Relaxed structures: Al0.6875Ga0.3125Sb/GaSb on InAs(001)

Each layer is strained to the substrate's lattice, and an alloy is one quasirandom cell.

A superlattice of the two layers (Al18Ga30Sb48), relaxed in r2SCAN:
96
Lattice="8.6069 0 0 0 8.6069 0 0 0 37.0225" pbc="T T T"
Al -0.001 0 0.784
Ga 4.303 0 0.777
Al 0 4.303 0.782
Al 4.304 4.303 0.786
Sb 2.162 0.001 2.335
Sb 6.444 0.001 2.334
Sb 2.151 4.303 2.339
Sb 6.456 4.302 2.339
Al 2.157 2.152 3.895
Al 6.45 2.152 3.895
Al 2.157 6.454 3.894
Al 6.449 6.455 3.891
Sb 0 2.149 5.447
Sb 8.604 6.458 5.442
Sb 4.303 2.158 5.46
Sb 4.306 6.448 5.455
Ga 4.306 4.306 7.008
Al 8.606 4.307 7
Al 4.305 8.603 7.008
Al 8.605 8.604 7.004
Sb 2.16 4.31 8.549
Sb 6.455 0 8.561
Sb 6.447 4.304 8.557
Sb 2.151 8.6 8.553
Al 2.155 2.15 10.097
Ga 6.448 2.151 10.098
Ga 2.157 6.455 10.096
Ga 6.449 6.456 10.097
Sb 4.309 2.146 11.65
Sb 8.599 2.155 11.637
Sb -0.001 6.453 11.629
Sb 4.303 6.461 11.642
Al 4.307 4.304 13.195
Al 8.604 4.305 13.189
Ga 4.306 8.605 13.189
Al 8.603 8.606 13.184
Sb 2.157 0 14.736
Sb 2.151 4.304 14.745
Sb 6.448 8.604 14.741
Sb 6.456 4.307 14.75
Al 2.155 2.15 16.298
Al 6.452 2.15 16.299
Al 2.155 6.457 16.299
Al 6.452 6.458 16.303
Sb 0.001 2.148 17.85
Sb 4.303 2.152 17.856
Sb 0.001 6.459 17.851
Sb 4.302 6.455 17.857
Ga 0.001 0 19.391
Ga 4.303 0 19.392
Ga 0.001 4.303 19.387
Ga 4.303 4.303 19.391
Sb 2.152 0 20.924
Sb 6.456 0 20.923
Sb 2.151 4.303 20.923
Sb 6.456 4.303 20.922
Ga 2.152 2.152 22.455
Ga 6.456 2.152 22.454
Ga 2.152 6.455 22.455
Ga 6.456 6.455 22.454
Sb 0 2.152 23.988
Sb 4.304 2.152 23.987
Sb 0 6.455 23.988
Sb 4.304 6.455 23.987
Ga 0 0 25.52
Ga 4.304 0 25.519
Ga 0 4.303 25.52
Ga 4.304 4.303 25.519
Sb 2.152 0 27.053
Sb 6.456 0 27.053
Sb 2.152 4.303 27.053
Sb 6.456 4.303 27.053
Ga 2.152 2.152 28.586
Ga 6.456 2.152 28.586
Ga 2.152 6.455 28.586
Ga 6.456 6.455 28.586
Sb 0 2.152 30.119
Sb 4.304 2.152 30.119
Sb 0 6.455 30.119
Sb 4.304 6.455 30.119
Ga 0 0 31.65
Ga 4.304 0 31.65
Ga 0 4.304 31.654
Ga 4.304 4.304 31.651
Sb 2.152 0 33.182
Sb 6.455 0 33.182
Sb 2.154 4.303 33.187
Sb 6.453 4.303 33.187
Ga 2.154 2.149 34.717
Ga 6.453 2.149 34.717
Ga 2.154 6.458 34.717
Ga 6.453 6.458 34.717
Sb 4.303 2.146 36.258
Sb 0 2.151 36.253
Sb 0 6.456 36.253
Sb 4.303 6.462 36.258
